Relaxed structures from a DFT study of CH2NH adsorbed on Si-terminated C49-TiSi2(021) (axes a < c < b)

They can include metastable forms and reference structures, such as a clean host or a free molecule. Learned potentials proposed many of the starting structures, and made any amorphous part.

A slab (CH3NSi60Ti30), relaxed in rev-vdW-DF2 with the first 50 atoms held:
95
Lattice="11.7086 0 0 -1.6479 11.592 0 0 0 25" pbc="T T F"
Si 1.822 2.099 6
Si 10.859 4.418 6
Si 8.188 6.736 6
Si 5.517 9.055 6
Si 2.845 11.373 6
Si 8.806 2.053 6.371
Si 6.135 4.371 6.371
Si 3.464 6.689 6.371
Si 0.793 9.008 6.371
Si 9.83 11.326 6.371
Ti 7.108 0.096 7.026
Ti 4.437 2.414 7.026
Ti 1.766 4.732 7.026
Ti -0.906 7.051 7.026
Ti 8.132 9.369 7.026
Ti 11.299 2.226 7.299
Ti 8.627 4.544 7.299
Ti 5.956 6.863 7.299
Ti 3.285 9.181 7.299
Ti 0.614 11.499 7.299
Si 9.6 0.269 7.954
Si 6.929 2.587 7.954
Si 4.258 4.906 7.954
Si 1.586 7.224 7.954
Si -1.085 9.543 7.954
Si 4.876 0.222 8.325
Si 2.205 2.541 8.325
Si -0.466 4.859 8.325
Si 8.571 7.177 8.325
Si 5.9 9.496 8.325
Si 0.732 0.844 9.162
Si 9.77 3.162 9.162
Si 7.098 5.481 9.162
Si 4.427 7.799 9.162
Si 1.756 10.117 9.162
Si 7.717 0.797 9.533
Si 5.045 3.115 9.533
Si 2.374 5.434 9.533
Si -0.297 7.752 9.533
Si 8.74 10.07 9.533
Ti 3.347 1.158 10.188
Ti 0.676 3.477 10.188
Ti 9.713 5.795 10.188
Ti 7.042 8.114 10.188
Ti 4.371 10.432 10.188
Ti 10.209 0.97 10.46
Ti 7.538 3.289 10.46
Ti 4.866 5.607 10.46
Ti 2.195 7.926 10.46
Ti -0.476 10.244 10.46
Si 5.851 1.338 11.129
Si 3.171 3.653 11.142
Si 0.502 5.974 11.133
Si 9.538 8.292 11.141
Si 6.882 10.606 11.124
Si 1.149 1.313 11.518
Si 10.194 3.646 11.513
Si 7.518 5.967 11.515
Si 4.844 8.274 11.512
Si 2.134 10.572 11.494
Si 8.733 1.955 12.319
Si 6.044 4.282 12.318
Si 3.38 6.576 12.325
Si 0.691 8.895 12.331
Si 9.739 11.225 12.326
Si 3.93 1.844 12.763
Si 1.255 4.203 12.754
Si 10.301 6.463 12.818
Si 7.623 8.78 12.823
Si 5.015 11.102 12.812
Ti 8.591 4.503 13.332
Ti 5.917 6.815 13.345
Ti 3.245 9.129 13.328
Ti 11.283 2.191 13.36
Ti 0.554 11.455 13.401
Ti 6.501 2.081 13.545
Ti 3.789 4.355 13.617
Ti 1.13 6.697 13.604
Ti 10.163 9.015 13.62
Ti 7.474 11.332 13.598
Si 4.778 0.062 14.201
Si 2.125 2.414 14.41
Si -0.508 4.757 14.358
Si 8.504 7.08 14.362
Si 5.811 9.397 14.367
Si 8.9 2.159 14.634
Si 6.214 4.464 14.633
Si 3.552 6.781 14.641
Si 0.901 9.092 14.649
Si 9.843 11.435 14.64
N 2.608 0.904 15.396
C 4.001 0.683 15.865
H 1.918 0.713 16.132
H 4.455 1.586 16.305
H 2.372 11.458 16.602

A slab (CH3NSi60Ti30), relaxed in rev-vdW-DF2 with the first 50 atoms held:
95
Lattice="11.7086 0 0 -1.6479 11.592 0 0 0 25" pbc="T T F"
Si 1.822 2.099 6
Si 10.859 4.418 6
Si 8.188 6.736 6
Si 5.517 9.055 6
Si 2.845 11.373 6
Si 8.806 2.053 6.371
Si 6.135 4.371 6.371
Si 3.464 6.689 6.371
Si 0.793 9.008 6.371
Si 9.83 11.326 6.371
Ti 7.108 0.096 7.026
Ti 4.437 2.414 7.026
Ti 1.766 4.732 7.026
Ti -0.906 7.051 7.026
Ti 8.132 9.369 7.026
Ti 11.299 2.226 7.299
Ti 8.627 4.544 7.299
Ti 5.956 6.863 7.299
Ti 3.285 9.181 7.299
Ti 0.614 11.499 7.299
Si 9.6 0.269 7.954
Si 6.929 2.587 7.954
Si 4.258 4.906 7.954
Si 1.586 7.224 7.954
Si -1.085 9.543 7.954
Si 4.876 0.222 8.325
Si 2.205 2.541 8.325
Si -0.466 4.859 8.325
Si 8.571 7.177 8.325
Si 5.9 9.496 8.325
Si 0.732 0.844 9.162
Si 9.77 3.162 9.162
Si 7.098 5.481 9.162
Si 4.427 7.799 9.162
Si 1.756 10.117 9.162
Si 7.717 0.797 9.533
Si 5.045 3.115 9.533
Si 2.374 5.434 9.533
Si -0.297 7.752 9.533
Si 8.74 10.07 9.533
Ti 3.347 1.158 10.188
Ti 0.676 3.477 10.188
Ti 9.713 5.795 10.188
Ti 7.042 8.114 10.188
Ti 4.371 10.432 10.188
Ti 10.209 0.97 10.46
Ti 7.538 3.289 10.46
Ti 4.866 5.607 10.46
Ti 2.195 7.926 10.46
Ti -0.476 10.244 10.46
Si 0.5 5.972 11.141
Si 6.865 10.609 11.141
Si 5.846 1.357 11.152
Si 3.192 3.66 11.152
Si 9.537 8.29 11.155
Si 1.137 1.311 11.507
Si 10.207 3.602 11.473
Si 7.514 5.96 11.494
Si 4.8 8.294 11.473
Si 2.161 10.584 11.507
Si 8.678 1.938 12.324
Si 3.369 6.546 12.324
Si 0.69 8.886 12.326
Si 9.724 11.207 12.326
Si 6.107 4.338 12.477
Si 3.885 1.778 12.758
Si 1.288 4.134 12.811
Si 10.304 6.462 12.822
Si 7.619 8.792 12.822
Si 4.935 11.13 12.812
Ti 8.721 4.457 13.248
Ti 5.856 6.942 13.248
Ti 11.246 2.17 13.32
Ti 3.237 9.121 13.32
Ti 0.547 11.422 13.321
Ti 1.139 6.68 13.621
Ti 10.153 9 13.64
Ti 7.477 11.342 13.622
Ti 6.34 2.124 13.722
Ti 3.881 4.258 13.721
Si 4.751 0.069 14.335
Si 2.07 2.395 14.335
Si -0.511 4.74 14.333
Si 5.789 9.435 14.333
Si 8.455 7.043 14.458
Si 8.831 2.179 14.63
Si 3.586 6.731 14.63
Si 0.877 9.092 14.643
Si 9.901 11.422 14.642
Si 6.879 5.229 14.766
N 5.204 3.298 15.181
H 4.647 2.656 15.758
C 5.982 4.195 16.084
H 6.684 3.628 16.72
H 5.323 4.808 16.722

A slab (CH3NSi60Ti30), relaxed in rev-vdW-DF2 with the first 50 atoms held:
95
Lattice="11.7086 0 0 -1.6479 11.592 0 0 0 25" pbc="T T F"
Si 1.822 2.099 6
Si 10.859 4.418 6
Si 8.188 6.736 6
Si 5.517 9.055 6
Si 2.845 11.373 6
Si 8.806 2.053 6.371
Si 6.135 4.371 6.371
Si 3.464 6.689 6.371
Si 0.793 9.008 6.371
Si 9.83 11.326 6.371
Ti 7.108 0.096 7.026
Ti 4.437 2.414 7.026
Ti 1.766 4.732 7.026
Ti -0.906 7.051 7.026
Ti 8.132 9.369 7.026
Ti 11.299 2.226 7.299
Ti 8.627 4.544 7.299
Ti 5.956 6.863 7.299
Ti 3.285 9.181 7.299
Ti 0.614 11.499 7.299
Si 9.6 0.269 7.954
Si 6.929 2.587 7.954
Si 4.258 4.906 7.954
Si 1.586 7.224 7.954
Si -1.085 9.543 7.954
Si 4.876 0.222 8.325
Si 2.205 2.541 8.325
Si -0.466 4.859 8.325
Si 8.571 7.177 8.325
Si 5.9 9.496 8.325
Si 0.732 0.844 9.162
Si 9.77 3.162 9.162
Si 7.098 5.481 9.162
Si 4.427 7.799 9.162
Si 1.756 10.117 9.162
Si 7.717 0.797 9.533
Si 5.045 3.115 9.533
Si 2.374 5.434 9.533
Si -0.297 7.752 9.533
Si 8.74 10.07 9.533
Ti 3.347 1.158 10.188
Ti 0.676 3.477 10.188
Ti 9.713 5.795 10.188
Ti 7.042 8.114 10.188
Ti 4.371 10.432 10.188
Ti 10.209 0.97 10.46
Ti 7.538 3.289 10.46
Ti 4.866 5.607 10.46
Ti 2.195 7.926 10.46
Ti -0.476 10.244 10.46
Si 3.163 3.67 11.121
Si 0.5 5.971 11.136
Si 9.551 8.294 11.137
Si 6.872 10.613 11.131
Si 5.842 1.325 11.154
Si 1.131 1.323 11.498
Si 10.185 3.647 11.513
Si 7.517 5.966 11.516
Si 4.848 8.277 11.514
Si 2.168 10.557 11.495
Si 8.714 1.95 12.316
Si 6.045 4.277 12.319
Si 3.37 6.582 12.309
Si 9.723 11.211 12.316
Si 0.727 8.899 12.373
Si 3.884 1.883 12.785
Si 1.243 4.133 12.822
Si 10.294 6.473 12.807
Si 7.638 8.785 12.801
Si 4.966 11.075 12.857
Ti 11.24 2.17 13.328
Ti 8.586 4.498 13.337
Ti 0.542 11.464 13.255
Ti 5.909 6.815 13.353
Ti 3.251 9.098 13.382
Ti 6.468 2.083 13.576
Ti 3.785 4.352 13.601
Ti 1.104 6.679 13.59
Ti 10.178 9.014 13.632
Ti 7.484 11.325 13.618
Si 4.724 0.155 14.214
Si 2.092 2.422 14.358
Si -0.566 4.771 14.354
Si 8.501 7.099 14.363
Si 5.892 9.361 14.377
Si 8.873 2.157 14.629
Si 6.219 4.47 14.635
Si 3.522 6.723 14.62
Si 9.924 11.432 14.626
Si 0.926 9.103 14.735
N 2.504 9.541 15.551
C 2.913 10.912 15.941
H 2.801 8.842 16.243
H 3.899 10.865 16.431
H 2.196 11.414 16.612

A slab (CH3NSi60Ti30), relaxed in rev-vdW-DF2 with the first 50 atoms held:
95
Lattice="11.7086 0 0 -1.6479 11.592 0 0 0 25" pbc="T T F"
Si 1.822 2.099 6
Si 10.859 4.418 6
Si 8.188 6.736 6
Si 5.517 9.055 6
Si 2.845 11.373 6
Si 8.806 2.053 6.371
Si 6.135 4.371 6.371
Si 3.464 6.689 6.371
Si 0.793 9.008 6.371
Si 9.83 11.326 6.371
Ti 7.108 0.096 7.026
Ti 4.437 2.414 7.026
Ti 1.766 4.732 7.026
Ti -0.906 7.051 7.026
Ti 8.132 9.369 7.026
Ti 11.299 2.226 7.299
Ti 8.627 4.544 7.299
Ti 5.956 6.863 7.299
Ti 3.285 9.181 7.299
Ti 0.614 11.499 7.299
Si 9.6 0.269 7.954
Si 6.929 2.587 7.954
Si 4.258 4.906 7.954
Si 1.586 7.224 7.954
Si -1.085 9.543 7.954
Si 4.876 0.222 8.325
Si 2.205 2.541 8.325
Si -0.466 4.859 8.325
Si 8.571 7.177 8.325
Si 5.9 9.496 8.325
Si 0.732 0.844 9.162
Si 9.77 3.162 9.162
Si 7.098 5.481 9.162
Si 4.427 7.799 9.162
Si 1.756 10.117 9.162
Si 7.717 0.797 9.533
Si 5.045 3.115 9.533
Si 2.374 5.434 9.533
Si -0.297 7.752 9.533
Si 8.74 10.07 9.533
Ti 3.347 1.158 10.188
Ti 0.676 3.477 10.188
Ti 9.713 5.795 10.188
Ti 7.042 8.114 10.188
Ti 4.371 10.432 10.188
Ti 10.209 0.97 10.46
Ti 7.538 3.289 10.46
Ti 4.866 5.607 10.46
Ti 2.195 7.926 10.46
Ti -0.476 10.244 10.46
Si 5.841 1.336 11.132
Si 3.171 3.652 11.134
Si 0.513 5.97 11.123
Si 9.535 8.295 11.136
Si 6.862 10.621 11.124
Si 1.137 1.306 11.515
Si 10.188 3.629 11.505
Si 7.474 5.919 11.483
Si 4.827 8.274 11.499
Si 2.166 10.596 11.509
Si 8.71 1.938 12.312
Si 6.024 4.251 12.332
Si 3.358 6.581 12.32
Si 0.693 8.906 12.333
Si 9.736 11.193 12.354
Si 3.926 1.829 12.803
Si 1.251 4.136 12.807
Si 10.322 6.434 12.753
Si 7.603 8.812 12.791
Si 4.941 11.108 12.798
Ti 11.251 2.164 13.349
Ti 8.594 4.471 13.321
Ti 5.876 6.83 13.33
Ti 3.241 9.13 13.32
Ti 0.572 11.441 13.347
Ti 6.457 2.052 13.61
Ti 3.788 4.373 13.609
Ti 1.118 6.681 13.603
Ti 7.473 11.344 13.585
Ti 10.139 8.964 13.675
Si 8.337 6.912 14.195
Si 4.798 0.133 14.365
Si 2.136 2.455 14.367
Si -0.54 4.756 14.369
Si 5.788 9.421 14.356
Si 8.878 2.155 14.628
Si 3.537 6.797 14.638
Si 0.916 9.109 14.644
Si 6.221 4.48 14.652
Si 9.983 11.42 14.669
N 9.375 7.782 15.393
H 10.193 7.252 15.724
C 9.272 9.091 15.87
H 8.252 9.464 15.972
H 9.953 9.338 16.69

A slab (CH3NSi60Ti30), relaxed in rev-vdW-DF2 with the first 50 atoms held:
95
Lattice="11.7086 0 0 -1.6479 11.592 0 0 0 25" pbc="T T F"
Si 1.822 2.099 6
Si 10.859 4.418 6
Si 8.188 6.736 6
Si 5.517 9.055 6
Si 2.845 11.373 6
Si 8.806 2.053 6.371
Si 6.135 4.371 6.371
Si 3.464 6.689 6.371
Si 0.793 9.008 6.371
Si 9.83 11.326 6.371
Ti 7.108 0.096 7.026
Ti 4.437 2.414 7.026
Ti 1.766 4.732 7.026
Ti -0.906 7.051 7.026
Ti 8.132 9.369 7.026
Ti 11.299 2.226 7.299
Ti 8.627 4.544 7.299
Ti 5.956 6.863 7.299
Ti 3.285 9.181 7.299
Ti 0.614 11.499 7.299
Si 9.6 0.269 7.954
Si 6.929 2.587 7.954
Si 4.258 4.906 7.954
Si 1.586 7.224 7.954
Si -1.085 9.543 7.954
Si 4.876 0.222 8.325
Si 2.205 2.541 8.325
Si -0.466 4.859 8.325
Si 8.571 7.177 8.325
Si 5.9 9.496 8.325
Si 0.732 0.844 9.162
Si 9.77 3.162 9.162
Si 7.098 5.481 9.162
Si 4.427 7.799 9.162
Si 1.756 10.117 9.162
Si 7.717 0.797 9.533
Si 5.045 3.115 9.533
Si 2.374 5.434 9.533
Si -0.297 7.752 9.533
Si 8.74 10.07 9.533
Ti 3.347 1.158 10.188
Ti 0.676 3.477 10.188
Ti 9.713 5.795 10.188
Ti 7.042 8.114 10.188
Ti 4.371 10.432 10.188
Ti 10.209 0.97 10.46
Ti 7.538 3.289 10.46
Ti 4.866 5.607 10.46
Ti 2.195 7.926 10.46
Ti -0.476 10.244 10.46
Si 3.202 3.643 11.111
Si 0.491 6.005 11.12
Si 9.54 8.293 11.141
Si 6.862 10.61 11.137
Si 5.827 1.339 11.152
Si 1.135 1.27 11.483
Si 10.128 3.604 11.474
Si 7.507 5.954 11.505
Si 4.844 8.29 11.51
Si 2.149 10.588 11.522
Si 8.672 1.921 12.322
Si 6.036 4.261 12.314
Si 3.375 6.604 12.326
Si 0.701 8.863 12.34
Si 9.727 11.183 12.324
Si 1.279 4.158 12.625
Si 7.621 8.782 12.815
Si 4.932 11.102 12.827
Si 3.899 1.861 12.916
Si 10.3 6.464 12.861
Ti 11.218 2.125 13.232
Ti 5.918 6.819 13.318
Ti 3.227 9.126 13.338
Ti 8.555 4.496 13.352
Ti 0.558 11.45 13.387
Ti 3.806 4.408 13.533
Ti 6.443 2.058 13.623
Ti 10.162 8.991 13.625
Ti 7.48 11.322 13.615
Ti 1.16 6.579 13.688
Si -0.637 4.523 14.174
Si 1.855 2.575 14.325
Si 4.779 0.129 14.388
Si 8.469 7.086 14.374
Si 5.818 9.399 14.368
Si 8.898 2.148 14.64
Si 6.207 4.486 14.633
Si 3.621 6.807 14.642
Si 0.89 9.057 14.649
Si 9.9 11.425 14.643
N 0.632 5.034 15.382
C 1.579 3.933 15.789
H 2.527 4.391 16.123
H 0.3 5.533 16.215
H 1.157 3.373 16.643
